Relaxed point defects in YOCuTe (P4/nmm)

Each is one defect in a periodic cell, named by the atoms that it adds and removes. Nearby atoms may have rearranged, and its site needn't be the most stable one. Unless it was free, the lattice is the bulk crystal's, which may come from another functional.

One Te vacancy (Cu16O16Te15Y16, charge +2), relaxed in r2SCAN:
63
Lattice="-7.9637 -7.9637 0 7.9637 -7.9637 0 0 -7.9637 9.392" pbc="T T T"
O -0.992 -14.934 0.016
O -2.977 -12.94 0.035
O 0.994 -12.945 0.017
O -0.995 -10.964 0.032
O 2.99 -10.963 0.034
O -4.974 -10.94 0.036
O -6.97 -8.959 0.017
O -2.997 -8.965 0.031
O 4.986 -8.964 0.035
O -4.978 -6.97 0.017
O -2.997 -4.974 0.032
O -0.996 -2.976 0.034
Y 0.993 -14.934 1.086
Y -2.989 -10.951 1.135
Y 4.974 -10.952 1.136
Y 0.991 -10.938 1.061
Y -2.973 -6.969 1.057
Y 0.992 -6.97 1.069
Y 4.96 -6.97 1.058
Y 0.99 -3.001 1.062
Te -1.053 -16.976 2.963
Te -4.986 -12.952 2.965
Te -1.054 -12.888 2.963
Te 3.04 -12.893 2.959
Te -4.925 -9.008 2.958
Te 2.978 -8.953 2.961
Te -0.982 -8.948 2.956
Te -0.98 -4.993 2.96
Cu 0.996 -17.797 4.19
Cu -1.902 -14.933 4.196
Cu 3.873 -14.933 4.199
Cu 0.994 -12.063 4.188
Cu -4.696 -14.934 4.723
Cu 5.05 -12.832 4.732
Cu -6.97 -12.684 4.703
Cu 0.993 -9.219 4.702
Cu -2.915 -9.069 4.734
Cu -1.25 -6.974 4.731
Cu -3.057 -12.831 4.753
Cu -4.879 -11.02 4.758
Cu 6.868 -11.019 4.759
Cu -1.098 -10.883 4.76
Cu 3.085 -10.882 4.762
Cu 4.905 -9.07 4.752
Te 1.002 -6.97 6.293
Te 0.994 -18.734 6.533
Te 4.786 -14.932 6.543
Te 0.992 -11.134 6.533
Te 4.977 -10.953 6.531
Te -2.988 -10.945 6.532
Te -2.785 -14.933 6.551
Y -0.987 -20.913 8.349
Y -4.983 -16.917 8.349
Y -0.987 -8.955 8.35
Y -1.032 -16.964 8.384
Y 3.028 -16.966 8.387
Y -4.983 -12.949 8.35
Y -1.033 -12.902 8.383
Y 3.027 -12.9 8.387
O 0.995 -16.907 9.363
O -0.976 -14.933 9.361
O 2.968 -14.933 9.369
O 0.994 -12.959 9.365

One Te vacancy (Cu16O16Te15Y16, charge -2), loosely relaxed in r2SCAN:
63
Lattice="-7.9637 -7.9637 0 7.9637 -7.9637 0 0 -7.9637 9.392" pbc="T T T"
Y 0.994 -6.972 0.937
Y -2.988 -10.956 1.021
Y 0.99 -10.924 1.007
Y 4.977 -10.944 1.014
Y -3.031 -6.97 1.048
Y 5.021 -6.97 1.038
Y 0.989 -3.014 1.003
Y 0.986 -14.932 1.106
Te -4.994 -12.948 2.845
Te -0.988 -8.968 2.84
Te 2.977 -8.959 2.842
Te -0.99 -4.975 2.836
Te -1 -16.897 2.967
Te -1.003 -12.963 2.966
Te 2.973 -12.994 2.989
Te -4.989 -8.914 2.979
Cu -0.913 -6.968 4.532
Cu 2.994 -6.973 4.536
Cu 4.975 -12.96 4.636
Cu -4.917 -10.996 4.591
Cu 6.901 -11.006 4.612
Cu -1.06 -10.895 4.614
Cu 3.048 -10.906 4.588
Cu 0.985 -9.02 4.616
Cu -2.992 -8.944 4.639
Cu 4.973 -8.918 4.649
Cu 0.978 -4.916 4.619
Cu -2.991 -12.978 4.65
Cu -0.98 -14.931 5.226
Cu 2.976 -14.942 5.287
Cu 0.988 -16.094 5.994
Cu 0.993 -13.771 5.988
Te 0.993 -18.732 6.263
Te 0.99 -11.131 6.266
Te 1.025 -6.968 6.337
Te 5.24 -14.936 6.413
Te -2.995 -10.95 6.394
Te 4.969 -10.949 6.393
Te -3.217 -14.93 6.451
Y -1.027 -16.888 8.204
Y 3.015 -16.888 8.208
Y -1.024 -12.979 8.204
Y 3.015 -12.98 8.201
Y -0.976 -20.897 8.294
Y -4.988 -16.931 8.3
Y -4.989 -12.935 8.304
Y -0.976 -8.969 8.294
O -0.992 -18.895 9.322
O 2.98 -18.893 9.329
O -3.011 -16.921 9.34
O 0.993 -16.903 9.257
O 4.999 -16.916 9.324
O -1.008 -14.934 9.292
O 3.008 -14.932 9.303
O 0.996 -12.966 9.258
O -3.011 -12.946 9.342
O 4.996 -12.948 9.324
O -0.991 -10.971 9.319
O 2.982 -10.976 9.325
O -0.962 -22.897 9.364
O 0.994 -20.892 9.365
O -5.01 -14.933 9.378
O 0.996 -8.971 9.364

One Te vacancy (Cu16O16Te15Y16, charge +1, atomic moments summing to 0.6 μB), relaxed in r2SCAN:
63
Lattice="-7.9637 -7.9637 0 7.9637 -7.9637 0 0 -7.9637 9.392" pbc="T T T"
O -0.989 -14.934 0.017
O -2.977 -12.938 0.043
O 0.991 -12.948 0.023
O -0.999 -10.963 0.04
O 2.994 -10.965 0.043
O -4.969 -10.938 0.044
O -6.973 -8.955 0.023
O -3 -8.969 0.038
O 4.986 -8.965 0.042
O -4.986 -6.97 0.02
O -3 -4.971 0.038
O -0.999 -2.976 0.041
Y 0.989 -14.934 1.1
Y 0.988 -10.942 1.072
Y -2.983 -6.97 1.06
Y 0.991 -6.969 1.089
Y 4.965 -6.969 1.067
Y 0.989 -2.996 1.072
Y 4.973 -10.953 1.151
Y -2.99 -10.949 1.151
Te -1.041 -16.966 2.969
Te -4.977 -12.95 2.97
Te -1.04 -12.899 2.969
Te 3.03 -12.907 2.963
Te -4.933 -8.994 2.964
Te 2.988 -8.952 2.97
Te -0.987 -8.948 2.968
Te -0.988 -4.991 2.967
Cu 0.998 -17.956 4.096
Cu -2.062 -14.931 4.104
Cu 4.052 -14.931 4.103
Cu 0.999 -11.917 4.102
Cu -4.67 -14.933 4.719
Cu -3.042 -12.794 4.745
Cu 5.035 -12.79 4.729
Cu -6.964 -12.629 4.675
Cu 1 -9.28 4.672
Cu -2.928 -9.109 4.729
Cu 4.924 -9.107 4.746
Cu -1.296 -6.968 4.729
Cu -4.846 -11.006 4.755
Cu 6.844 -11.008 4.762
Cu -1.121 -10.898 4.76
Cu 3.121 -10.899 4.752
Te 0.998 -6.971 6.271
Te 0.994 -18.707 6.546
Te 0.995 -11.16 6.546
Te -2.761 -14.932 6.556
Te 4.745 -14.932 6.552
Te 4.977 -10.953 6.563
Te -2.988 -10.946 6.562
Y -0.988 -20.911 8.358
Y -1.033 -16.962 8.396
Y 3.025 -16.966 8.401
Y -4.987 -16.918 8.358
Y -4.987 -12.949 8.357
Y -1.033 -12.904 8.396
Y 3.025 -12.9 8.401
Y -0.988 -8.955 8.358
O 0.993 -16.9 9.382
O -0.967 -14.933 9.379
O 2.964 -14.933 9.385
O 0.993 -12.965 9.382

One Te vacancy (Cu16O16Te15Y16, charge -1, atomic moments summing to 0.5 μB), loosely relaxed in r2SCAN:
63
Lattice="-7.9637 -7.9637 0 7.9637 -7.9637 0 0 -7.9637 9.392" pbc="T T T"
Y 0.99 -10.948 1.03
Y 0.991 -6.97 0.965
Y 5.01 -6.969 1.038
Y 0.99 -2.991 1.03
Y 0.992 -14.933 1.079
Y -2.984 -10.956 1.056
Y 4.981 -10.946 1.056
Y -3.02 -6.97 1.05
Te -4.985 -12.955 2.88
Te -0.988 -8.947 2.874
Te 2.978 -8.948 2.877
Te -0.993 -4.991 2.872
Te -0.984 -16.888 2.963
Te -0.987 -12.974 2.962
Te 2.959 -12.995 2.98
Te -5.003 -8.906 2.979
Cu -2.983 -12.957 4.643
Cu 4.975 -12.952 4.631
Cu -6.984 -12.873 4.642
Cu -4.912 -10.987 4.599
Cu 6.894 -10.994 4.619
Cu -1.067 -10.91 4.621
Cu 3.053 -10.915 4.6
Cu -2.987 -8.951 4.63
Cu 0.981 -9.028 4.642
Cu 4.98 -8.949 4.641
Cu -0.987 -6.967 4.627
Cu 3.026 -6.972 4.62
Cu -0.948 -14.931 4.925
Cu 2.951 -14.933 4.938
Cu 0.999 -16.114 5.84
Cu 1.002 -13.743 5.833
Te 0.993 -18.727 6.292
Te 0.994 -11.137 6.296
Te 1.012 -6.972 6.349
Te -3.051 -14.936 6.437
Te 5.064 -14.932 6.424
Te -2.999 -10.953 6.411
Te 4.965 -10.952 6.411
Y -1.017 -16.915 8.246
Y 3.007 -16.916 8.25
Y -1.016 -12.952 8.246
Y 3.006 -12.952 8.249
Y -0.994 -20.9 8.293
Y -4.973 -16.932 8.306
Y -4.973 -12.935 8.305
Y -0.994 -8.966 8.292
O 0.994 -20.9 9.348
O -0.994 -18.909 9.344
O 0.992 -16.915 9.292
O 4.987 -16.924 9.345
O -0.997 -14.934 9.295
O 2.989 -14.934 9.308
O 0.992 -12.951 9.292
O 4.986 -12.942 9.344
O -0.993 -10.957 9.343
O 0.993 -8.966 9.349
O 2.988 -18.905 9.354
O -2.996 -16.928 9.358
O -4.993 -14.933 9.358
O 6.992 -14.933 9.355
O -2.996 -12.938 9.358
O 2.987 -10.964 9.352

One Te vacancy (Cu16O16Te15Y16, charge -3, atomic moments summing to 0.5 μB), loosely relaxed in r2SCAN:
63
Lattice="-7.9637 -7.9637 0 7.9637 -7.9637 0 0 -7.9637 9.392" pbc="T T T"
Y -2.993 -10.951 0.998
Y 0.995 -10.955 1.023
Y 4.973 -10.954 0.995
Y -3.036 -6.97 1.031
Y 1.001 -6.969 0.997
Y 5.025 -6.97 1.023
Y 0.995 -2.984 1.021
Y 0.992 -14.933 1.105
Te -1.009 -16.904 2.917
Te -1.01 -12.961 2.918
Te 2.995 -12.955 2.909
Te -4.972 -12.939 2.866
Te -1.002 -8.965 2.863
Te 2.993 -8.966 2.866
Te -4.967 -8.943 2.908
Te -0.999 -4.972 2.859
Cu -0.949 -6.965 4.538
Cu -4.907 -10.982 4.609
Cu 6.894 -10.989 4.609
Cu -1.072 -10.914 4.609
Cu 3.06 -10.92 4.613
Cu 0.991 -9.032 4.6
Cu 2.998 -6.973 4.551
Cu 0.991 -4.91 4.6
Cu -2.953 -16.887 4.654
Cu -2.957 -12.978 4.655
Cu 4.934 -12.953 4.655
Cu -3.035 -8.949 4.656
Cu -0.92 -14.928 5.125
Cu 2.91 -14.936 5.217
Cu 0.975 -16.06 6.109
Cu 0.976 -13.799 6.1
Te 0.997 -18.694 6.249
Te 0.993 -11.17 6.253
Te 1.004 -6.971 6.317
Te -3.163 -14.938 6.432
Te 5.188 -14.935 6.41
Te -2.993 -10.957 6.404
Te 4.975 -10.944 6.404
Y -0.969 -16.867 8.234
Y 2.963 -16.868 8.22
Y -0.97 -13.001 8.229
Y 2.965 -12.999 8.217
Y -0.983 -20.896 8.281
Y -4.986 -16.93 8.277
Y -4.987 -12.936 8.278
Y -0.983 -8.97 8.282
O 0.993 -20.906 9.341
O -0.987 -18.9 9.308
O 2.978 -18.898 9.306
O -3.007 -16.916 9.309
O 4.99 -16.917 9.307
O 7.007 -14.933 9.348
O -3.006 -12.952 9.305
O 4.99 -12.949 9.306
O -0.985 -10.969 9.303
O 2.978 -10.969 9.303
O 0.994 -8.959 9.34
O 0.996 -16.921 9.367
O -5.013 -14.933 9.355
O -1.002 -14.933 9.35
O 3 -14.932 9.351
O 0.997 -12.945 9.361

One Cu vacancy (Cu15O16Te16Y16, charge -1), loosely relaxed in r2SCAN:
63
Lattice="-7.9637 -7.9637 0 7.9637 -7.9637 0 0 -7.9637 9.392" pbc="T T T"
O -0.986 -14.933 0.031
O 1.007 -8.96 0.001
O 4.962 -8.963 0
O -0.999 -6.968 0.03
O 2.987 -6.967 0.003
O 1.005 -4.977 0.002
O 4.959 -4.978 0.005
Y 1.016 -14.933 1.09
Y 1.013 -10.962 1.068
Y 4.959 -10.965 1.066
Y -3.004 -10.931 1.064
Y -3.004 -6.969 1.097
Y 0.997 -6.97 1.068
Y 4.97 -6.975 1.064
Y 1.008 -2.971 1.065
Te -0.998 -16.928 2.943
Te -1.006 -12.932 2.938
Te -0.985 -8.97 2.94
Te -0.985 -4.964 2.938
Te 2.984 -12.969 2.971
Te -4.979 -12.938 2.956
Te 2.987 -8.961 2.96
Te -4.981 -8.94 2.97
Cu -0.99 -18.915 4.7
Cu 0.98 -16.952 4.685
Cu -4.972 -14.933 4.707
Cu -0.943 -14.931 4.695
Cu -2.986 -12.94 4.68
Cu 0.971 -12.922 4.689
Cu 4.995 -12.915 4.68
Cu -0.993 -10.953 4.699
Cu 2.993 -10.996 4.716
Cu -4.974 -10.908 4.719
Cu -2.968 -8.987 4.683
Cu 0.99 -8.958 4.682
Cu 4.98 -8.959 4.683
Cu -1.038 -6.969 4.695
Cu 0.989 -4.981 4.682
Te -2.978 -14.927 6.429
Te 1.029 -14.931 6.418
Te 4.934 -14.936 6.408
Te 0.985 -10.939 6.446
Te 4.99 -10.935 6.446
Te 0.994 -6.971 6.428
Te 0.99 -18.936 6.451
Te -2.974 -10.97 6.451
Y -1.015 -20.923 8.325
Y -4.972 -16.919 8.325
Y -0.974 -16.903 8.323
Y 2.99 -16.901 8.288
Y -0.974 -12.963 8.32
Y 2.987 -12.963 8.282
Y -4.973 -12.949 8.323
Y -1.014 -8.944 8.327
O 0.992 -20.911 9.383
O -0.99 -18.913 9.391
O 2.99 -18.906 9.354
O -2.984 -16.913 9.386
O -4.971 -14.933 9.388
O -2.984 -12.95 9.388
O -0.993 -10.955 9.388
O 2.989 -10.962 9.358
O 0.993 -8.952 9.382

One interstitial O atom (Cu16O17Te16Y16, charge -2), loosely relaxed in r2SCAN:
65
Lattice="-7.9637 -7.9637 0 7.9637 -7.9637 0 0 -7.9637 9.392" pbc="T T T"
O -0.981 -14.929 0.031
O 1.069 -12.91 0.031
O -6.897 -8.978 0.027
O -3.049 -8.985 0.011
O -3.051 -4.937 0.018
O -0.986 -10.944 0.065
O -0.991 -2.981 0.064
Y -3.196 -6.966 1.019
Y 1.002 -6.965 1.029
Y 4.969 -6.963 1.038
Y 1.235 -14.929 1.056
Y -3.036 -10.954 1.073
Y 1.048 -10.934 1.084
Y 4.925 -10.931 1.08
Y 1.045 -2.993 1.079
O -4.947 -7.037 2.184
Te -4.974 -13.101 2.842
Te -0.981 -16.905 2.893
Te -0.984 -12.946 2.892
Te -1.023 -8.933 2.88
Te 2.982 -8.791 2.914
Te -1.012 -4.992 2.876
Te 2.982 -12.352 3.381
Te -4.992 -9.631 3.44
Cu 2.944 -15.003 4.253
Cu -2.956 -16.839 4.63
Cu -0.994 -14.928 4.649
Cu -2.941 -13.04 4.611
Cu 6.965 -10.951 4.579
Cu -0.991 -10.933 4.584
Cu 0.943 -8.878 4.618
Cu -0.989 -6.967 4.645
Cu 0.943 -5.083 4.603
Cu 0.867 -16.798 4.709
Cu 5.101 -13.052 4.685
Cu 0.868 -13.039 4.705
Cu -2.885 -8.809 4.679
Cu -4.975 -14.817 4.897
Cu -4.985 -11.627 5.092
Cu 2.974 -10.382 5.056
Te 0.872 -18.985 6.447
Te -2.896 -14.932 6.433
Te -2.879 -11.003 6.441
Te 5.076 -10.901 6.444
Te 0.912 -6.974 6.435
Te 1.015 -14.923 6.455
Te 4.978 -14.924 6.455
Te 0.881 -10.884 6.453
Y -4.977 -16.977 8.2
Y -4.976 -12.875 8.201
Y 2.994 -16.91 8.26
Y 2.993 -12.947 8.262
Y -0.947 -20.915 8.402
Y -1.018 -16.912 8.382
Y -1.022 -12.943 8.383
Y -0.954 -8.94 8.403
O -4.974 -14.923 8.986
O 2.991 -18.873 9.338
O 2.994 -14.932 9.317
O 2.99 -10.978 9.333
O 1.016 -16.923 9.366
O 4.962 -16.923 9.375
O -0.99 -14.929 9.387
O 1.014 -12.933 9.363
O 4.965 -12.93 9.37

One interstitial Te atom (Cu16O16Te17Y16, charge -2), loosely relaxed in r2SCAN:
65
Lattice="-7.9637 -7.9637 0 7.9637 -7.9637 0 0 -7.9637 9.392" pbc="T T T"
O -1.002 -10.942 0.004
O -6.881 -8.952 0.01
O -3.058 -8.954 0.017
Y 4.954 -10.896 0.946
Y 4.965 -6.999 0.919
Y 1.05 -14.867 0.967
Y -3.019 -11.024 0.982
Y 1.039 -10.893 0.968
Y 1.033 -6.991 0.964
Y -3.031 -6.904 0.973
Y 1.059 -3.047 0.98
Te -0.93 -16.94 2.749
Te -0.97 -12.901 2.825
Te 3.036 -12.608 2.832
Te -1.094 -8.942 2.786
Te 3.052 -5.598 2.832
Te -0.884 -4.895 2.807
Te 2.999 -9.016 2.862
Te -4.986 -7.808 3.172
Te -4.988 -10.567 3.258
Cu -1.526 -14.893 4.257
Cu 0.916 -9.102 4.49
Cu -0.946 -6.744 4.471
Cu 5.022 -12.828 4.562
Cu 1.068 -12.706 4.553
Cu -0.845 -11.047 4.56
Cu 6.83 -11.023 4.576
Cu 5.045 -9.093 4.555
Cu -2.848 -12.818 4.785
Cu 2.979 -10.788 4.779
Cu -7.258 -12.841 5.046
Cu 2.974 -14.233 5.181
Cu -0.377 -16.757 5.291
Cu -5.017 -13.823 5.404
Cu -1.561 -8.865 5.353
Cu -5 -11.456 5.622
Te 0.795 -14.752 6.307
Te 0.896 -7.143 6.319
Te -2.944 -15.044 6.381
Te 5.103 -14.83 6.357
Te 0.721 -18.712 6.481
Te 4.967 -10.958 6.458
Te 1.022 -10.926 6.486
Te -2.712 -10.842 6.46
Y 2.989 -16.911 8.136
Y -4.958 -16.921 8.249
Y 2.993 -12.968 8.199
Y -4.967 -12.901 8.205
Y -0.978 -20.884 8.259
Y -0.983 -12.936 8.27
Y -1.052 -16.911 8.375
Y -0.909 -8.956 8.36
O 2.995 -18.856 9.213
O 4.979 -16.915 9.241
O 2.999 -14.974 9.184
O -4.966 -14.894 9.221
O -0.949 -22.868 9.34
O 1.02 -20.852 9.281
O 1.006 -16.905 9.274
O 1.017 -12.971 9.301
O 4.977 -12.972 9.283
O -2.992 -12.893 9.3
O 3.004 -10.988 9.259
O -1.004 -14.912 9.371
O -0.946 -10.953 9.376

One interstitial Te atom (Cu16O16Te17Y16, charge -1, atomic moments summing to 0.6 μB), loosely relaxed in r2SCAN:
65
Lattice="-7.9637 -7.9637 0 7.9637 -7.9637 0 0 -7.9637 9.392" pbc="T T T"
Y 1.036 -14.888 0.971
Y -3.024 -11.015 0.971
Y 1.031 -10.896 0.985
Y 4.943 -10.894 0.964
Y 1.015 -7.008 0.966
Y 4.952 -7.011 0.952
Y -3.03 -6.926 0.953
Y 1.032 -3.044 0.98
Te -0.939 -16.943 2.767
Te -0.965 -12.926 2.835
Te -1.077 -8.956 2.771
Te -0.972 -4.949 2.803
Te 3.035 -12.537 2.913
Te 2.972 -8.951 2.899
Te 3.002 -5.537 2.873
Te -4.976 -10.422 3.234
Te -4.972 -7.725 3.189
Cu -1.358 -14.896 4.383
Cu -0.846 -11.017 4.525
Cu 6.837 -11.018 4.532
Cu -0.815 -6.845 4.471
Cu -2.882 -12.845 4.634
Cu 5.052 -12.838 4.605
Cu 1.047 -12.698 4.58
Cu 0.853 -8.991 4.575
Cu 5.072 -9.037 4.572
Cu 0.865 -4.891 4.679
Cu 2.953 -10.677 4.834
Cu -0.175 -16.833 5.24
Cu 2.984 -14.193 5.222
Cu -1.794 -8.9 5.251
Cu -4.982 -13.903 5.402
Cu -4.984 -11.463 5.529
Te 0.808 -14.77 6.341
Te -2.93 -15.01 6.401
Te 5.127 -14.831 6.377
Te -2.735 -10.927 6.448
Te 4.989 -10.937 6.443
Te 0.916 -7.03 6.393
Te 0.736 -18.872 6.457
Te 0.974 -10.906 6.475
Y 2.983 -16.916 8.15
Y -4.971 -16.928 8.243
Y 2.984 -12.97 8.217
Y -4.977 -12.903 8.236
Y -0.985 -20.903 8.288
Y -1.046 -16.931 8.342
Y -0.991 -12.946 8.281
Y -0.931 -8.961 8.34
O 2.989 -18.86 9.232
O 2.989 -14.975 9.221
O -4.975 -14.902 9.231
O 1.015 -20.862 9.322
O 1 -16.918 9.26
O 4.97 -16.917 9.254
O 1.01 -12.977 9.312
O 4.961 -12.983 9.309
O -3.003 -12.899 9.319
O 2.989 -10.991 9.258
O -0.971 -22.888 9.357
O -1 -18.91 9.385
O -6.903 -16.924 9.391
O -3.052 -16.93 9.389
O -1.002 -14.933 9.358
O -0.97 -10.951 9.367

One interstitial Y atom (Cu16O16Te16Y17, charge +3), loosely relaxed in r2SCAN:
65
Lattice="-7.9637 -7.9637 0 7.9637 -7.9637 0 0 -7.9637 9.392" pbc="T T T"
O 4.911 -4.985 0.024
O -1.045 -14.929 0.084
O -1.045 -10.968 0.089
O 2.922 -10.936 0.148
O -3.044 -8.97 0.085
O 0.945 -8.993 0.059
O 4.922 -8.965 0.082
O -7.016 -8.943 0.056
O -5.041 -6.998 0.144
O -1.07 -6.994 0.087
O -1.065 -2.974 0.086
O 0.908 -12.948 0.164
O -3.055 -4.984 0.172
Y -3.079 -10.969 1.098
Y 0.942 -6.971 1.066
Y 4.885 -6.967 1.096
Y 0.946 -3 1.066
Y 0.916 -14.958 1.207
Y 0.914 -10.941 1.211
Y 4.919 -10.919 1.2
Y -3.049 -7.013 1.2
Te 2.705 -4.986 2.686
Te -0.933 -17.006 2.918
Te -4.965 -9.007 2.939
Te -0.924 -8.883 2.93
Te 3.006 -8.932 2.941
Te -1.258 -4.983 2.944
Te -1.25 -12.953 2.97
Te 2.829 -12.942 3.145
Cu 0.718 -4.98 4.446
Cu -0.893 -15.084 4.592
Cu -0.839 -10.832 4.567
Cu 5.136 -9.191 4.597
Cu -2.849 -8.695 4.562
Cu -0.976 -18.97 4.743
Cu 0.923 -16.855 4.7
Cu 0.924 -9.024 4.718
Cu 2.983 -15.061 4.832
Cu 0.817 -12.962 4.762
Cu 4.818 -12.949 4.813
Cu 3.018 -10.802 4.849
Cu -0.994 -6.905 4.763
Y -4.517 -12.925 5.345
Cu 3.084 -8.134 5.344
Cu -4.875 -9.754 5.364
Cu -1.564 -12.944 5.519
Te 1.136 -19.042 6.353
Te 1.127 -6.834 6.354
Te -2.843 -15.041 6.501
Te 0.93 -14.965 6.504
Te 5.023 -14.951 6.524
Te 0.953 -10.934 6.5
Te 5.056 -10.946 6.523
Te -2.82 -10.837 6.485
Y 2.937 -12.95 8.322
Y -1.048 -20.912 8.44
Y -5.026 -16.923 8.427
Y -1.046 -16.948 8.442
Y 2.936 -16.941 8.433
Y -1.042 -8.95 8.439
Y -1.078 -12.947 8.507
Y -5.056 -12.948 8.669
O 2.93 -14.947 9.373
O 0.934 -12.949 9.365
O 2.932 -10.952 9.371

One interstitial Y atom (Cu16O16Te16Y17, charge +1), loosely relaxed in r2SCAN:
65
Lattice="-7.9637 -7.9637 0 7.9637 -7.9637 0 0 -7.9637 9.392" pbc="T T T"
O -2.976 -12.936 0.019
O -0.999 -10.961 0.023
O 2.99 -10.965 0.032
O -4.974 -10.937 0.034
O -3.003 -8.965 0.028
O 4.988 -8.964 0.019
O -3.003 -4.972 0.026
O -0.998 -2.976 0.025
O 0.991 -8.955 0.174
O -0.991 -6.968 0.172
O 2.985 -6.968 0.159
O 0.991 -4.978 0.175
Y 0.984 -14.932 0.82
Y 0.988 -10.979 1.045
Y -3.022 -6.968 1.032
Y 5.005 -6.968 1.028
Y 0.988 -2.956 1.05
Y -2.99 -10.95 1.067
Y 4.973 -10.952 1.067
Y 0.992 -6.968 1.219
Te -0.98 -16.944 3.035
Te -4.87 -12.925 3.008
Te -0.978 -12.923 3.038
Te 2.973 -12.932 3.027
Te -4.988 -8.971 3.023
Te -1.056 -9.001 3.023
Te 3.088 -8.985 3.002
Te -1.062 -4.948 3.024
Cu 0.999 -18.297 3.991
Cu -2.374 -14.934 3.968
Cu 0.997 -11.551 3.983
Cu -3.598 -6.971 3.968
Y 1.001 -14.937 4.133
Cu -6.941 -12.802 4.614
Cu 1.029 -9.083 4.619
Cu -4.836 -14.943 4.721
Cu -1.149 -6.981 4.729
Cu 5.008 -12.78 4.845
Cu -4.837 -11.052 4.847
Cu 3.131 -10.861 4.849
Cu -2.958 -9.126 4.842
Cu -3.006 -12.79 4.866
Cu 6.844 -11.047 4.892
Cu -1.12 -10.858 4.902
Cu 4.95 -9.113 4.865
Te 0.997 -6.969 6.297
Te 1.004 -18.853 6.549
Te -2.895 -14.934 6.546
Te 4.863 -14.936 6.534
Te 1.006 -11.013 6.545
Te -2.998 -10.951 6.641
Te 4.97 -10.95 6.641
Te 0.988 -14.931 6.927
Y -1.014 -20.883 8.277
Y -4.964 -16.941 8.285
Y -4.965 -12.924 8.284
Y -1.013 -8.982 8.278
Y -0.966 -16.892 8.434
Y 2.953 -16.897 8.433
Y -0.967 -12.971 8.435
Y 2.953 -12.965 8.434
O 0.988 -20.895 9.321
O -4.976 -14.932 9.322
O 6.96 -14.932 9.303
O 0.988 -8.969 9.322

One interstitial Y atom (Cu16O16Te16Y17, charge +2, atomic moments summing to 0.7 μB), loosely relaxed in r2SCAN:
65
Lattice="-7.9637 -7.9637 0 7.9637 -7.9637 0 0 -7.9637 9.392" pbc="T T T"
O 4.914 -4.983 0.005
O -1.046 -14.923 0.083
O -1.047 -10.97 0.086
O 2.925 -10.922 0.147
O -3.041 -8.974 0.09
O 0.947 -8.984 0.058
O 4.924 -8.955 0.086
O -7.015 -8.945 0.056
O -5.038 -7.006 0.145
O -1.067 -6.993 0.083
O -1.066 -2.972 0.08
O 0.89 -12.945 0.173
O -3.051 -4.982 0.172
Y -3.082 -10.979 1.098
Y 0.946 -6.957 1.067
Y 4.882 -6.951 1.097
Y 0.947 -3.01 1.065
Y 0.92 -14.951 1.197
Y 0.92 -10.941 1.199
Y 4.915 -10.918 1.195
Y -3.05 -7.008 1.196
Te 2.696 -4.979 2.678
Te -0.935 -16.998 2.891
Te -0.935 -8.894 2.897
Te -1.265 -12.95 2.995
Te -4.973 -9.009 2.955
Te 2.994 -8.92 2.953
Te -1.218 -4.98 2.956
Te 2.844 -12.942 3.126
Cu 0.747 -4.981 4.498
Cu -0.921 -15.103 4.586
Cu -0.899 -10.804 4.578
Cu 5.135 -9.191 4.568
Cu -2.844 -8.706 4.551
Cu -0.957 -18.944 4.741
Cu 0.884 -16.888 4.716
Cu 0.84 -12.959 4.732
Cu 0.879 -9.002 4.722
Cu -0.966 -6.938 4.743
Cu 2.99 -15.06 4.848
Cu 4.835 -12.946 4.793
Cu 3.005 -10.816 4.849
Y -4.488 -12.939 5.379
Cu -4.891 -9.71 5.409
Cu 3.066 -8.21 5.403
Cu -1.5 -12.948 5.567
Te 1.101 -19.02 6.379
Te 1.095 -6.869 6.379
Te -2.812 -15.104 6.497
Te 0.935 -14.954 6.485
Te 5.034 -14.947 6.509
Te 0.947 -10.948 6.482
Te 5.045 -10.947 6.505
Te -2.795 -10.782 6.494
Y 2.936 -12.948 8.312
Y -1.035 -20.909 8.427
Y -1.04 -16.951 8.439
Y -5.023 -16.914 8.434
Y 2.939 -16.943 8.437
Y -1.037 -8.941 8.436
Y -1.093 -12.946 8.506
Y -5.056 -12.946 8.643
O 0.926 -12.947 9.346
O 2.931 -14.939 9.366
O 2.932 -10.955 9.363

One interstitial Cu atom (Cu17O16Te16Y16, charge +1), relaxed in r2SCAN:
65
Lattice="-7.9637 -7.9637 0 7.9637 -7.9637 0 0 -7.9637 9.392" pbc="T T T"
Y 1.003 -14.986 1.026
Y -2.998 -11.01 1.02
Y 0.987 -11.01 1.006
Y 4.983 -11.012 1.003
Y -2.992 -7.019 1.02
Y 1.001 -7.033 1.023
Y 4.973 -7.04 1.021
Y 1.002 -3.047 1.012
Te 2.982 -12.989 2.819
Te 2.989 -9.022 2.811
Te -0.947 -5.043 2.841
Te -0.938 -16.979 2.85
Te -4.988 -13.023 2.939
Te -1.066 -13.011 2.854
Te -4.976 -9.012 2.938
Te -1.047 -9.01 2.86
Cu -2.839 -16.827 4.523
Cu 5.121 -13.156 4.521
Cu 0.815 -13.148 4.535
Cu 0.852 -8.837 4.527
Cu -0.976 -15.014 4.632
Cu -1.084 -11.016 4.584
Cu 7.008 -11.013 4.576
Cu -0.976 -7.005 4.627
Cu 0.999 -16.979 4.665
Cu 3.023 -14.927 4.694
Cu -3.016 -13.014 4.663
Cu -5.011 -11.02 4.665
Cu -3 -9.013 4.666
Cu 3.012 -7.122 4.698
Cu 0.978 -5.023 4.661
Cu 2.964 -12.332 5.285
Cu 2.976 -9.727 5.27
Te 0.948 -11.003 6.264
Te 4.987 -11.017 6.262
Te 0.952 -18.969 6.399
Te -2.941 -15.001 6.41
Te 0.994 -14.986 6.402
Te 5.021 -14.989 6.409
Te -2.997 -11.018 6.388
Te 0.992 -7.019 6.407
Y -0.99 -20.973 8.295
Y -4.971 -16.961 8.311
Y -0.987 -16.976 8.292
Y 2.991 -16.995 8.262
Y -4.976 -12.992 8.262
Y -0.993 -13.007 8.286
Y 2.995 -13.024 8.318
Y -0.992 -9.012 8.284
O 0.997 -20.962 9.337
O -1.005 -18.973 9.337
O 2.987 -18.975 9.333
O -2.988 -16.987 9.342
O 0.998 -16.985 9.336
O 4.977 -16.987 9.332
O -4.974 -14.981 9.333
O -0.99 -14.992 9.343
O 2.991 -15.006 9.335
O 6.975 -14.994 9.346
O -2.988 -12.998 9.33
O 0.999 -13 9.336
O 4.976 -12.999 9.347
O -0.982 -11.01 9.327
O 2.989 -11.009 9.328
O 1 -9.02 9.338
